Relaxed surfaces of TiO2 (I4/mmm)

Miller indices refer to the conventional cell with roughly a = 8.7 Å, c = 3.8 Å. A slab's termination, or an adsorbate's site, needn't be the most stable one. Unless it was free, the lattice is the bulk crystal's, which may come from another functional.

A (110) slab with OH added as an adsorbate (1 H, 33 O and 16 Ti atoms, net moment 1 μB), relaxed in r2SCAN with the first 24 atoms held:
50
Lattice="1.881 6.1504 0 -7.524 0 0 0 0 25.1409" pbc="T T F"
O -5.643 0 6.023
O -1.881 0 6.023
O -3.762 2.255 6.086
O 0 2.255 6.086
O -5.643 3.896 6.086
O -1.881 3.896 6.086
Ti -5.643 1.808 6.441
Ti -1.881 1.808 6.441
Ti -3.762 4.343 6.441
Ti 0 4.343 6.441
O -5.643 1.852 8.23
O -1.881 1.852 8.23
O -3.762 4.299 8.23
O 0 4.299 8.23
Ti -5.643 1.783 10.029
Ti -1.881 1.783 10.029
Ti -3.762 4.368 10.029
Ti 0 4.368 10.029
O -5.643 0 10.265
O -1.881 0 10.265
O -3.762 2.156 10.374
O 0 2.156 10.374
O -5.643 3.995 10.374
O -1.881 3.995 10.374
O -1.882 2.145 12.244
O -5.643 2.158 12.271
O -3.757 3.981 12.285
O -0.003 4.003 12.264
O -3.771 -0.001 12.355
O -5.633 6.141 12.395
Ti -3.76 1.787 12.593
Ti -0.004 1.762 12.583
Ti -1.875 4.372 12.583
Ti -5.646 4.345 12.681
O -3.743 1.822 14.399
O -0.039 1.895 14.384
O -1.861 4.318 14.401
O -5.648 4.291 14.45
Ti -3.791 1.783 16.18
Ti -0.013 1.84 16.159
Ti -1.853 4.347 16.171
Ti -5.711 4.387 16.311
O -3.767 3.925 16.435
O -5.66 2.204 16.485
O -1.911 2.296 16.545
O -0.083 0.05 16.576
O -0.017 3.905 16.573
O -1.888 6.145 16.642
O -4.936 4.17 18.239
H -4.513 5.017 18.454

A (110) slab with OH added as an adsorbate (1 H, 33 O and 16 Ti atoms), relaxed in r2SCAN with the first 24 atoms held:
50
Lattice="1.881 6.1504 0 -7.524 0 0 0 0 25.1409" pbc="T T F"
O -5.643 0 6.023
O -1.881 0 6.023
O -3.762 2.255 6.086
O 0 2.255 6.086
O -5.643 3.896 6.086
O -1.881 3.896 6.086
Ti -5.643 1.808 6.441
Ti -1.881 1.808 6.441
Ti -3.762 4.343 6.441
Ti 0 4.343 6.441
O -5.643 1.852 8.23
O -1.881 1.852 8.23
O -3.762 4.299 8.23
O 0 4.299 8.23
Ti -5.643 1.783 10.029
Ti -1.881 1.783 10.029
Ti -3.762 4.368 10.029
Ti 0 4.368 10.029
O -5.643 0 10.265
O -1.881 0 10.265
O -3.762 2.156 10.374
O 0 2.156 10.374
O -5.643 3.995 10.374
O -1.881 3.995 10.374
O -1.881 2.157 12.25
O -5.643 2.157 12.264
O -3.761 3.993 12.255
O 0 3.993 12.259
O -3.762 0 12.36
O 0 0 12.392
Ti -0.003 1.794 12.529
Ti -5.641 4.357 12.524
Ti -3.758 1.786 12.552
Ti -1.883 4.365 12.556
O -3.726 1.832 14.4
O -0.04 1.881 14.397
O -5.626 4.269 14.393
O -1.892 4.321 14.404
Ti -0.032 1.981 16.129
Ti -5.595 4.163 16.123
Ti -3.719 1.794 16.155
Ti -1.899 4.358 16.16
O -5.628 2.242 16.51
O 0.01 3.922 16.516
O -1.87 2.23 16.559
O -3.739 3.88 16.555
O -5.506 6.149 16.56
O -1.957 6.148 16.666
H -5.931 0.054 17.758
O -6.894 0.044 17.928

A (110) slab (32 O and 16 Ti atoms), relaxed in HSE06+D4 with the first 24 atoms held:
48
Lattice="1.881 6.1504 0 -7.524 0 0 0 0 25.1409" pbc="T T F"
O -5.643 0 6.023
O -1.881 0 6.023
O -3.762 2.255 6.086
O 0 2.255 6.086
O -5.643 3.896 6.086
O -1.881 3.896 6.086
Ti -5.643 1.808 6.441
Ti -1.881 1.808 6.441
Ti -3.762 4.343 6.441
Ti 0 4.343 6.441
O -5.643 1.852 8.23
O -1.881 1.852 8.23
O -3.762 4.299 8.23
O 0 4.299 8.23
Ti -5.643 1.783 10.029
Ti -1.881 1.783 10.029
Ti -3.762 4.368 10.029
Ti 0 4.368 10.029
O -5.643 0 10.265
O -1.881 0 10.265
O -3.762 2.156 10.374
O 0 2.156 10.374
O -5.643 3.995 10.374
O -1.881 3.995 10.374
O -5.643 2.146 12.225
O -1.881 2.146 12.225
O -3.762 4.004 12.225
O 0 4.004 12.225
O -3.762 0 12.354
O 0 0 12.354
Ti -3.762 1.774 12.563
Ti 0 1.774 12.563
Ti -5.643 4.377 12.563
Ti -1.881 4.377 12.563
O -3.762 1.86 14.345
O 0 1.86 14.345
O -5.643 4.291 14.345
O -1.881 4.291 14.345
Ti -3.762 1.808 16.118
Ti 0 1.808 16.118
Ti -5.643 4.342 16.118
Ti -1.881 4.342 16.118
O -3.762 0 16.512
O 0 0 16.512
O -5.643 2.259 16.462
O -1.881 2.259 16.462
O -3.762 3.891 16.462
O 0 3.891 16.462

A (110) slab with OH added as an adsorbate (1 H, 33 O and 16 Ti atoms, net moment 1 μB), relaxed in HSE06+D4 with the first 24 atoms held:
50
Lattice="1.881 6.1504 0 -7.524 0 0 0 0 25.1409" pbc="T T F"
O -5.643 0 6.023
O -1.881 0 6.023
O -3.762 2.255 6.086
O 0 2.255 6.086
O -5.643 3.896 6.086
O -1.881 3.896 6.086
Ti -5.643 1.808 6.441
Ti -1.881 1.808 6.441
Ti -3.762 4.343 6.441
Ti 0 4.343 6.441
O -5.643 1.852 8.23
O -1.881 1.852 8.23
O -3.762 4.299 8.23
O 0 4.299 8.23
Ti -5.643 1.783 10.029
Ti -1.881 1.783 10.029
Ti -3.762 4.368 10.029
Ti 0 4.368 10.029
O -5.643 0 10.265
O -1.881 0 10.265
O -3.762 2.156 10.374
O 0 2.156 10.374
O -5.643 3.995 10.374
O -1.881 3.995 10.374
O -5.637 2.136 12.223
O -1.887 2.161 12.241
O -3.76 4.016 12.205
O 0 4.001 12.23
O -3.753 0 12.344
O -0.01 0.007 12.379
Ti -3.767 1.768 12.54
Ti -5.639 4.399 12.538
Ti 0.004 1.799 12.63
Ti -1.884 4.37 12.55
O -3.775 1.845 14.343
O -5.605 4.242 14.323
O -1.896 4.311 14.34
O 0.004 1.87 14.38
Ti -3.791 1.807 16.094
Ti -5.631 4.31 16.08
Ti -1.847 4.366 16.105
Ti 0.069 1.762 16.224
O -1.868 2.225 16.37
O 0.02 3.942 16.405
O -3.752 0.003 16.533
O -5.626 2.244 16.477
O -3.731 3.846 16.459
O -5.564 6.101 16.466
O -0.714 1.964 18.142
H -1.131 1.114 18.337
